Relaxed point defects in BeCd3Te4 (I-42m)

Each is one defect in a periodic cell, named by the atoms that it adds and removes. Nearby atoms may have rearranged, and its site needn't be the most stable one. Unless it was free, the lattice is the bulk crystal's, which may come from another functional.

Be in place of one Te atom (Be7Cd18Te23, charge -3, atomic moments summing to 0.5 μB), loosely relaxed in r2SCAN+rVV10:
48
Lattice="3.1518 -9.4555 -6.2468 3.1518 9.4555 -6.2468 9.4555 -3.1518 6.2468" pbc="T T T"
Cd 6.717 2.562 -9.478
Cd 6.301 -3.07 -9.287
Te 8.152 -1.627 -7.734
Te 4.65 -4.575 -7.605
Te 4.565 1.791 -7.61
Be 9.435 -3.121 -6.256
Cd 6.318 -0.028 -6.28
Be 3.156 -3.215 -6.243
Cd 6.062 -6.746 -5.846
Be 4.357 -8.192 -5.07
Te 8.019 -4.6 -4.917
Te 14.336 -4.546 -4.827
Te 4.566 -1.74 -4.803
Te 10.901 -1.724 -4.805
Te 8.069 1.747 -4.825
Te 4.542 4.62 -4.796
Cd 5.889 -8.788 -3.337
Cd 9.391 -6.267 -3.129
Cd 6.308 -3.252 -3.147
Cd 12.662 -3.119 -3.077
Cd 3.17 -0.001 -3.062
Cd 9.455 -0.006 -3.1
Cd 6.305 3.168 -3.141
Te 11.147 -11.196 -1.48
Te 7.74 -7.726 -1.38
Te 4.841 -4.921 -1.418
Te 11.202 -4.906 -1.418
Te 7.715 -1.47 -1.422
Te 1.362 -1.417 -1.443
Te 4.941 1.434 -1.447
Te 11.179 1.448 -1.413
Te 7.733 4.916 -1.442
Be 12.592 -12.534 -0.008
Cd 9.541 -9.421 0.044
Be 6.352 -6.248 -0.002
Cd 9.469 -3.18 0.03
Cd 3.165 -3.099 -0.009
Be 6.25 -0.05 -0.023
Be 12.572 0.007 0.044
Cd 9.426 3.174 0.084
Te 7.673 1.392 1.438
Te 11.369 -7.855 1.516
Te 7.719 -4.879 1.494
Te 11.161 -1.403 1.485
Te 4.724 -1.261 1.464
Cd 6.211 -3.016 3.04
Cd 9.576 -6.374 3.064
Cd 9.454 0.085 3.203

One interstitial Cd atom (Be12Cd37Te48, charge +2), relaxed in r2SCAN+rVV10:
97
Lattice="-9.4555 -9.4555 -6.2468 9.4555 -9.4555 -6.2468 6.3037 -6.3037 12.4937" pbc="T T T"
Te 1.415 -17.503 -11.061
Cd 0.011 -15.755 -9.373
Te 1.736 -14.327 -7.672
Te 1.768 -20.605 -7.633
Te -1.69 -17.151 -7.626
Cd 6.287 -12.6 -6.443
Be 3.073 -15.842 -6.341
Cd 0.008 -18.909 -6.193
Be -3.155 -15.743 -6.24
Cd -6.286 -12.608 -6.245
Cd -0.029 -12.609 -6.249
Be -3.16 -9.462 -6.243
Be 3.154 -9.461 -6.219
Te 4.566 -20.67 -4.799
Te 1.75 -17.163 -4.792
Te 4.559 -14.355 -4.775
Te -1.748 -14.337 -4.809
Te -4.565 -10.881 -4.814
Te 1.713 -10.866 -4.819
Te 8.045 -10.87 -4.78
Te -1.752 -8.05 -4.818
Te 4.561 -8.022 -4.817
Cd 6.303 -12.612 -3.307
Cd 3.142 -18.942 -3.124
Cd 6.313 -15.925 -3.07
Cd -0.031 -15.767 -3.127
Cd -3.161 -12.61 -3.109
Cd 2.989 -12.605 -3.074
Cd 9.611 -12.624 -3.078
Cd -6.284 -9.452 -3.135
Cd -0.041 -9.469 -3.119
Cd 6.296 -9.307 -3.076
Cd -3.162 -6.3 -3.149
Cd 3.15 -6.278 -3.124
Te 1.356 -7.672 -1.471
Te -1.413 -4.893 -1.454
Te 4.835 -17.53 -1.377
Te 1.383 -14.077 -1.377
Te -1.423 -11.205 -1.417
Te 4.829 -11.14 -1.353
Te -4.871 -7.72 -1.43
Te 4.89 -4.896 -1.426
Te 7.775 -14.083 -1.35
Cd 3.157 -22.039 0.01
Be 6.299 -18.931 0.011
Be -6.288 -12.618 0.004
Be -0.025 -12.62 0.011
Cd -3.171 -9.491 0.01
Be -0.03 -6.289 0.014
Cd 9.635 -15.943 0.118
Cd 3.141 -15.771 0.068
Be 6.303 -12.609 0.083
Cd 2.97 -9.287 0.134
Te 4.891 -20.328 1.45
Te 7.698 -17.491 1.435
Te -1.426 -14.035 1.442
Te 11.184 -14.008 1.435
Te 1.418 -11.229 1.436
Te -1.415 -7.748 1.419
Te 4.913 -7.735 1.434
Te 1.429 -4.906 1.418
Te 1.4 -17.513 1.451
Te 4.885 -14.031 1.457
Te 7.729 -11.196 1.457
Cd 3.148 -18.914 3.133
Cd 9.445 -18.92 3.099
Cd -0.009 -15.767 3.128
Cd 12.616 -15.758 3.098
Cd -3.148 -12.624 3.14
Cd -0.023 -9.508 3.118
Cd 3.187 -6.301 3.117
Cd 6.306 -15.753 3.155
Cd 3.151 -12.625 3.16
Cd 9.443 -12.622 3.162
Cd 6.295 -9.485 3.156
Te 4.56 -17.174 4.818
Te 10.843 -17.15 4.789
Te 1.723 -14.362 4.824
Te 8.046 -14.36 4.846
Te 14.32 -14.349 4.826
Te -1.749 -10.882 4.834
Te 4.581 -10.909 4.84
Te 10.864 -10.876 4.827
Te 1.783 -8.105 4.755
Te 8.035 -8.05 4.816
Te 4.569 -4.577 4.829
Be -3.073 -15.686 6.155
Cd 0 -12.617 6.24
Be 3.167 -9.489 6.242
Be 9.45 -9.455 6.25
Cd 6.31 -6.317 6.248
Cd 6.316 -12.632 6.274
Te 1.726 -10.873 7.666
Te 8.037 -10.868 7.672
Te 4.553 -8.047 7.661
Cd 6.297 -9.447 9.343
Te 7.715 -7.742 11.068

Te in place of one Cd atom (Be12Cd35Te49, charge +2), relaxed in r2SCAN+rVV10:
96
Lattice="-9.4555 -9.4555 -6.2468 9.4555 -9.4555 -6.2468 6.3037 -6.3037 12.4937" pbc="T T T"
Te 1.419 -17.499 -11.077
Cd 0.063 -15.708 -9.429
Te 1.856 -20.749 -7.742
Te 1.735 -14.317 -7.687
Te 0.009 -18.909 -6.254
Be 3.198 -15.715 -6.344
Cd -6.31 -12.596 -6.252
Cd -0.002 -12.579 -6.253
Cd 6.306 -12.613 -6.27
Te 4.598 -20.642 -4.798
Te 1.831 -17.078 -4.752
Te 4.547 -14.368 -4.813
Te -1.733 -14.317 -4.807
Te -4.551 -10.889 -4.833
Te 1.731 -10.855 -4.825
Te 8.045 -10.867 -4.824
Te -1.73 -8.042 -4.819
Te 4.559 -8.019 -4.825
Cd 9.409 -12.653 -3.177
Cd 3.123 -12.602 -3.154
Cd 6.25 -9.51 -3.18
Cd -6.24 -9.391 -3.182
Cd 3.201 -18.972 -3.059
Cd 6.313 -15.784 -3.149
Cd -0.063 -15.706 -3.062
Cd -3.143 -12.579 -3.095
Cd 0 -9.448 -3.12
Cd -3.123 -6.289 -3.144
Cd 3.133 -6.308 -3.114
Te 7.613 -7.612 -1.499
Te 4.893 -23.801 -1.43
Te 4.898 -17.473 -1.415
Te -4.895 -14.005 -1.424
Te 1.439 -14.016 -1.414
Te 7.728 -14.045 -1.444
Te -1.399 -11.188 -1.422
Te 4.859 -11.189 -1.445
Te -4.854 -7.72 -1.437
Te 1.409 -7.715 -1.421
Te -1.414 -4.888 -1.419
Te 4.905 -4.906 -1.434
Be 6.263 -12.647 -0.102
Cd 3.168 -22.077 0.001
Be 6.311 -18.913 0.002
Cd -3.147 -15.759 0.043
Cd 3.152 -15.761 0.016
Cd 9.459 -15.786 0.002
Be 0 -12.608 0.007
Cd -3.122 -9.458 0.005
Cd 3.118 -9.457 0.004
Be -0.001 -6.301 0.002
Be -6.25 -12.65 0.096
Be 6.256 -6.258 0.089
Te 4.872 -20.317 1.422
Te 1.416 -17.49 1.435
Te 7.715 -17.495 1.429
Te 11.197 -14.051 1.439
Te -1.414 -14.02 1.43
Te 4.92 -13.991 1.438
Te 1.412 -11.197 1.433
Te -1.398 -7.724 1.429
Te 4.864 -7.72 1.44
Te 1.442 -4.896 1.421
Te 7.62 -11.285 1.491
Cd 3.154 -18.898 3.129
Cd 9.476 -18.892 3.1
Cd 0.002 -15.753 3.129
Cd 6.307 -15.771 3.124
Cd 12.626 -15.787 3.146
Cd 3.139 -12.603 3.124
Cd 0.004 -9.46 3.13
Cd 9.517 -12.659 3.171
Cd -3.118 -12.614 3.152
Cd 6.246 -9.395 3.183
Cd 3.133 -6.305 3.156
Te -1.734 -17.172 4.816
Te 4.562 -17.167 4.818
Te 10.87 -17.182 4.829
Te 1.738 -14.344 4.818
Te 8.031 -14.348 4.823
Te -1.727 -10.866 4.83
Te 4.564 -10.89 4.83
Te 10.865 -10.87 4.834
Te 1.739 -8.052 4.827
Te 8.043 -8.045 4.832
Be -3.148 -15.759 6.235
Be 9.459 -15.759 6.244
Be 3.158 -15.748 6.243
Cd 0.022 -12.597 6.236
Cd 6.312 -12.608 6.265
Be 3.158 -9.457 6.254
Be 9.457 -9.457 6.269
Te 1.745 -10.87 7.678
Te 8.043 -10.866 7.685
Te 4.574 -8.042 7.676
Cd 6.306 -9.455 9.378

One interstitial Be atom (Be13Cd36Te48, charge +2), relaxed in r2SCAN+rVV10:
97
Lattice="-9.4555 -9.4555 -6.2468 9.4555 -9.4555 -6.2468 6.3037 -6.3037 12.4937" pbc="T T T"
Be 0.013 -18.904 -12.465
Te 1.433 -17.474 -11.042
Cd -0.022 -15.759 -9.357
Te 1.731 -14.357 -7.669
Te 1.756 -20.614 -7.638
Cd -0.032 -12.635 -6.256
Be 3.097 -15.768 -6.242
Cd 6.305 -12.389 -6.244
Te 4.677 -14.386 -4.87
Te 4.524 -20.701 -4.758
Te 1.73 -17.178 -4.813
Te -1.743 -14.367 -4.816
Te -4.534 -10.893 -4.822
Te 1.757 -10.921 -4.848
Te 8.077 -10.835 -4.753
Te -1.689 -8.086 -4.848
Te 4.557 -8.038 -4.819
Cd -3.151 -6.314 -3.31
Cd -6.326 -9.544 -3.192
Cd 3.093 -18.926 -3.108
Cd -0.025 -15.784 -3.119
Cd -3.172 -12.668 -3.12
Cd 9.505 -12.598 -3.102
Cd 0.049 -9.486 -3.133
Cd 6.286 -9.419 -3.111
Cd 3.16 -6.311 -3.107
Cd 3.12 -12.543 -3.042
Cd 6.309 -15.769 -2.924
Te -1.378 -11.256 -1.477
Te 4.834 -17.536 -1.392
Te 1.43 -14.073 -1.431
Te 7.765 -13.99 -1.388
Te 4.917 -11.188 -1.416
Te -4.779 -7.695 -1.365
Te 1.417 -7.734 -1.424
Te 7.712 -7.716 -1.417
Te -1.52 -4.929 -1.368
Te 4.888 -4.897 -1.42
Be 6.282 -18.923 0.03
Cd 9.45 -15.774 0.044
Be 0.009 -12.648 -0.004
Be 6.304 -12.609 0.032
Cd -3.148 -9.696 0.012
Cd 3.167 -9.455 0.008
Cd 9.426 -9.445 0.017
Be -3.136 -6.32 0.018
Be 0.056 -6.315 0.009
Be 6.294 -6.312 0.007
Cd 3.165 -3.173 0.005
Cd 3.141 -15.776 0.058
Te 4.876 -20.339 1.446
Te 1.391 -17.515 1.45
Te 7.693 -17.498 1.436
Te -1.407 -14.054 1.427
Te 4.879 -14.02 1.44
Te 11.179 -14.021 1.435
Te 1.401 -11.193 1.405
Te 7.717 -11.195 1.445
Te -1.512 -7.702 1.383
Te 4.897 -7.735 1.434
Te 1.417 -4.895 1.44
Cd 3.139 -18.92 3.131
Cd 9.41 -18.921 3.129
Cd -0.022 -15.793 3.147
Cd 6.288 -15.755 3.133
Cd 12.619 -15.722 3.126
Cd -3.147 -12.673 3.127
Cd 3.128 -12.614 3.124
Cd 9.447 -12.614 3.135
Cd 6.293 -9.473 3.138
Cd 3.171 -6.316 3.111
Cd 0.032 -9.586 3.217
Te 4.562 -17.187 4.813
Te 10.833 -17.138 4.771
Te 1.723 -14.36 4.816
Te 8.032 -14.349 4.82
Te -1.79 -10.903 4.835
Te 4.539 -10.879 4.815
Te 10.845 -10.889 4.846
Te 8.029 -8.061 4.828
Te 1.709 -8.021 4.801
Te 4.554 -4.589 4.834
Te 14.347 -14.357 4.851
Be 3.154 -15.77 6.228
Cd -0.005 -12.623 6.223
Cd 6.299 -12.6 6.214
Be 3.125 -9.461 6.22
Cd 6.305 -6.323 6.245
Be 9.448 -15.746 6.25
Cd 12.605 -12.609 6.251
Be 9.433 -9.464 6.269
Be 3.144 -3.177 6.253
Te 1.684 -10.846 7.647
Te 8.015 -10.899 7.699
Te 4.516 -8.032 7.66
Cd 6.322 -9.365 9.297
Te 7.697 -7.751 11.106

Te in place of one Be atom (Be11Cd36Te49, charge +2), relaxed in r2SCAN+rVV10:
96
Lattice="-9.4555 -9.4555 -6.2468 9.4555 -9.4555 -6.2468 6.3037 -6.3037 12.4937" pbc="T T T"
Te 1.665 -17.249 -10.782
Cd -0.096 -15.617 -9.225
Te 1.756 -14.299 -7.621
Cd 6.175 -12.737 -6.327
Be 3.126 -15.781 -6.227
Cd -0.015 -12.58 -6.207
Be -3.141 -9.461 -6.247
Te 4.55 -20.596 -4.859
Te 1.717 -17.179 -4.808
Te 4.522 -14.391 -4.782
Te -1.736 -14.338 -4.813
Te -4.554 -10.889 -4.83
Te 1.745 -10.856 -4.811
Te -1.735 -8.05 -4.823
Te 4.559 -8.035 -4.828
Te 7.775 -11.143 -4.523
Cd 3.154 -18.889 -3.12
Cd 6.309 -15.781 -3.13
Cd -0.004 -15.745 -3.118
Cd -3.133 -12.614 -3.11
Cd 3.134 -12.599 -3.126
Cd 0.008 -9.445 -3.127
Cd -3.141 -6.323 -3.14
Cd 3.132 -6.307 -3.115
Cd 9.551 -12.769 -2.98
Cd -6.153 -9.558 -2.995
Cd 6.149 -9.367 -2.979
Te 4.642 -23.53 -1.732
Te 4.937 -4.94 -1.46
Te 4.903 -17.512 -1.434
Te 7.679 -14.069 -1.385
Te -4.888 -14.013 -1.433
Te 1.421 -14.025 -1.434
Te -1.403 -11.184 -1.443
Te 4.835 -11.22 -1.374
Te 11.189 -11.191 -1.391
Te -4.856 -7.687 -1.395
Te 1.415 -7.718 -1.426
Te 7.73 -7.737 -1.38
Te -1.416 -4.901 -1.419
Cd -3.141 -15.751 -0.051
Be 6.308 -18.908 0.001
Cd 9.44 -15.804 -0.001
Cd 3.181 -15.749 -0.036
Be -6.291 -12.618 0.001
Be 0.023 -12.59 -0.029
Be 6.293 -12.615 0.025
Cd -3.108 -9.443 -0.013
Cd 3.132 -9.438 0.035
Be 0.006 -6.319 0.003
Be 6.314 -6.313 0.03
Te -0.009 -0.014 -0.005
Cd 9.449 -9.474 0.063
Cd 3.27 -3.284 0.073
Te 4.885 -20.321 1.423
Te 1.463 -17.524 1.373
Te 7.708 -17.511 1.441
Te -1.403 -14.02 1.371
Te 4.885 -14.034 1.438
Te 11.141 -13.998 1.385
Te 1.411 -11.196 1.432
Te 7.7 -11.199 1.44
Te -1.4 -7.716 1.434
Te 4.889 -7.719 1.436
Te 1.431 -4.91 1.429
Cd 12.465 -15.847 2.987
Cd 0.162 -15.656 2.976
Cd -3.029 -12.449 2.974
Cd 3.156 -18.895 3.135
Cd 9.439 -18.912 3.118
Cd 6.295 -15.767 3.124
Cd 3.168 -12.59 3.105
Cd 9.427 -12.614 3.126
Cd 6.293 -9.458 3.127
Cd 0.022 -9.449 3.114
Cd 3.176 -6.32 3.144
Te -1.469 -17.431 4.519
Te 4.566 -17.174 4.823
Te 10.862 -17.177 4.823
Te 8.041 -14.364 4.806
Te 1.758 -14.335 4.823
Te -1.714 -10.858 4.831
Te 4.566 -10.874 4.816
Te 10.828 -10.832 4.778
Te 1.738 -8.042 4.816
Te 8.031 -8.033 4.802
Be 9.442 -15.759 6.245
Cd 6.287 -12.639 6.206
Cd 0.13 -12.494 6.176
Be 3.165 -9.446 6.223
Be 9.434 -9.439 6.223
Cd 12.487 -12.486 6.318
Te 8.061 -10.923 7.618
Te 4.585 -8.023 7.632
Te 1.786 -10.822 7.708
Cd 6.211 -9.609 9.228

One Be vacancy (Be11Cd36Te48, charge -2), relaxed in r2SCAN+rVV10:
95
Lattice="-9.4555 -9.4555 -6.2468 9.4555 -9.4555 -6.2468 6.3037 -6.3037 12.4937" pbc="T T T"
Te 1.369 -17.545 -11.123
Cd 0.101 -15.817 -9.406
Te 1.737 -14.331 -7.657
Be 3.147 -15.76 -6.238
Cd -0.004 -12.605 -6.245
Be -3.181 -9.463 -6.246
Be 3.174 -9.458 -6.244
Cd 6.343 -12.566 -6.133
Te 8.085 -10.83 -4.874
Te 4.56 -20.639 -4.846
Te 1.717 -17.187 -4.826
Te -1.745 -14.35 -4.818
Te 4.557 -14.354 -4.806
Te -4.601 -10.873 -4.825
Te 1.735 -10.868 -4.813
Te 4.597 -8.052 -4.82
Te -1.752 -8.045 -4.813
Cd 9.345 -12.571 -3.162
Cd 6.348 -9.564 -3.165
Cd -6.348 -9.358 -3.167
Cd 3.144 -18.922 -3.136
Cd -0.011 -15.769 -3.124
Cd 6.299 -15.763 -3.121
Cd -3.181 -12.595 -3.144
Cd 3.146 -12.617 -3.115
Cd -0.007 -9.456 -3.117
Cd -3.137 -6.275 -3.098
Cd 3.174 -6.327 -3.145
Te 11.183 -11.194 -1.484
Te 7.714 -7.728 -1.467
Te 4.889 -17.514 -1.433
Te 1.404 -14.032 -1.42
Te 7.699 -14.043 -1.402
Te -1.421 -11.206 -1.428
Te 4.861 -11.198 -1.402
Te -4.877 -7.71 -1.413
Te 1.411 -7.713 -1.428
Te -1.407 -4.861 -1.417
Te 4.894 -4.907 -1.433
Cd 9.451 -9.466 -0.061
Cd 3.105 -3.123 -0.117
Be 6.3 -18.948 0.003
Cd 3.156 -15.776 -0.004
Cd 9.445 -15.778 0.006
Be -0.023 -12.629 0.022
Be 6.28 -12.62 0.015
Be 12.581 -12.586 -0.032
Cd 3.129 -9.458 0.011
Cd -3.147 -9.449 0.004
Be -0.001 -6.284 0.007
Be 6.316 -6.327 -0.022
Te 4.897 -20.367 1.431
Te 1.423 -17.51 1.411
Te 7.718 -17.522 1.436
Te 11.175 -14.019 1.396
Te 1.399 -11.199 1.443
Te 7.714 -11.19 1.421
Te -1.406 -7.722 1.439
Te 4.886 -7.721 1.43
Te 1.407 -4.865 1.432
Te -1.42 -14.022 1.472
Te 4.869 -14.032 1.452
Cd 3.163 -18.947 3.099
Cd 6.302 -15.782 3.126
Cd 9.457 -12.608 3.11
Cd 6.299 -9.459 3.125
Cd 3.134 -6.284 3.109
Cd 9.486 -18.9 3.152
Cd -0.054 -15.866 3.164
Cd 12.646 -15.649 3.162
Cd -3.26 -12.655 3.165
Cd 3.118 -12.627 3.162
Cd -0.025 -9.474 3.162
Te 4.551 -17.185 4.818
Te 10.901 -17.164 4.825
Te 1.696 -14.359 4.828
Te 8.043 -14.356 4.808
Te -1.748 -10.909 4.826
Te 4.563 -10.871 4.825
Te 10.861 -10.871 4.807
Te 1.746 -8.042 4.82
Te 8.018 -8.031 4.829
Te 4.568 -4.57 4.823
Te 14.386 -14.394 4.876
Cd 12.65 -12.654 6.137
Cd 6.298 -12.629 6.244
Be 9.449 -9.465 6.236
Be 3.171 -9.435 6.272
Cd 6.287 -6.297 6.306
Cd -0.04 -12.648 6.375
Te 1.749 -10.858 7.679
Te 8.039 -10.898 7.655
Te 4.564 -8.039 7.724
Cd 6.402 -9.417 9.409
Te 7.67 -7.682 11.122

One Cd vacancy (Be12Cd35Te48, charge -2), relaxed in r2SCAN+rVV10:
95
Lattice="-9.4555 -9.4555 -6.2468 9.4555 -9.4555 -6.2468 6.3037 -6.3037 12.4937" pbc="T T T"
Te 1.403 -17.5 -11.003
Cd -0.115 -15.838 -9.252
Te 1.737 -14.352 -7.681
Be 3.119 -15.787 -6.189
Cd 0.002 -12.629 -6.245
Cd 6.319 -12.582 -6.188
Be -3.17 -9.46 -6.238
Be 9.45 -9.451 -6.205
Te 1.623 -17.29 -5.042
Te 4.549 -20.654 -4.817
Te -1.737 -14.354 -4.824
Te 4.572 -14.34 -4.809
Te 1.737 -10.868 -4.823
Te 8.047 -10.858 -4.76
Te -4.595 -10.849 -4.793
Te -1.738 -8.036 -4.821
Te 4.59 -8.046 -4.807
Cd 0.105 -15.848 -3.25
Cd 3.059 -18.804 -3.243
Cd 6.3 -15.75 -3.096
Cd -3.155 -12.624 -3.147
Cd 3.164 -12.603 -3.105
Cd 0.003 -9.456 -3.121
Cd -3.167 -6.313 -3.103
Cd 3.155 -6.302 -3.14
Cd 9.555 -12.525 -3.007
Cd -6.395 -9.567 -3.008
Cd 6.385 -9.337 -3.016
Te 4.861 -17.528 -1.452
Te 1.39 -14.046 -1.463
Te 7.713 -14.012 -1.425
Te -1.426 -11.193 -1.433
Te 4.904 -11.189 -1.434
Te -4.907 -7.721 -1.431
Te 1.418 -7.714 -1.425
Te -1.419 -4.877 -1.421
Te 4.871 -4.875 -1.439
Te 11.076 -11.084 -1.216
Te 7.823 -7.826 -1.217
Be 6.328 -6.328 -0.066
Cd 3.127 -22.031 -0.018
Be 6.287 -18.919 -0.001
Cd 3.151 -15.759 -0.024
Cd 9.452 -15.734 0
Be 0 -12.623 -0.017
Cd -3.185 -9.46 0.001
Cd 3.185 -9.458 -0.002
Be 0 -6.296 0.012
Cd 3.149 -3.156 0.015
Be 6.328 -12.579 0.063
Te 7.829 -11.086 1.217
Te 4.902 -20.349 1.445
Te 1.408 -17.499 1.412
Te 7.716 -17.495 1.425
Te -1.421 -14.037 1.419
Te 4.874 -14.036 1.431
Te 11.191 -14.012 1.429
Te 1.416 -11.198 1.418
Te -1.426 -7.723 1.429
Te 4.903 -7.72 1.428
Te 1.388 -4.867 1.456
Cd 9.348 -12.523 3.01
Cd 6.391 -9.566 3.006
Cd 3.15 -18.917 3.106
Cd 9.446 -18.917 3.135
Cd -0.008 -15.772 3.119
Cd 6.301 -15.754 3.131
Cd 12.599 -15.742 3.113
Cd -3.174 -12.611 3.109
Cd 3.153 -12.613 3.128
Cd -0.007 -9.466 3.12
Cd 3.162 -6.312 3.1
Te 4.557 -17.177 4.821
Te 10.88 -17.173 4.823
Te 1.718 -14.341 4.824
Te 8.06 -14.328 4.796
Te 14.34 -14.346 4.834
Te -1.741 -10.886 4.821
Te 4.582 -10.857 4.788
Te 10.866 -10.869 4.764
Te 8.049 -8.053 4.756
Te 1.727 -8.04 4.813
Te 4.571 -4.579 4.808
Be 9.463 -15.745 6.247
Cd 6.299 -12.613 6.219
Be 3.156 -9.462 6.231
Be 9.454 -9.46 6.202
Cd 6.323 -6.333 6.185
Be 3.119 -3.128 6.181
Cd -0.036 -12.632 6.293
Te 1.738 -10.872 7.67
Te 8.034 -10.87 7.657
Te 4.571 -8.041 7.666
Cd 6.306 -9.455 9.368
Te 7.709 -7.714 11.078
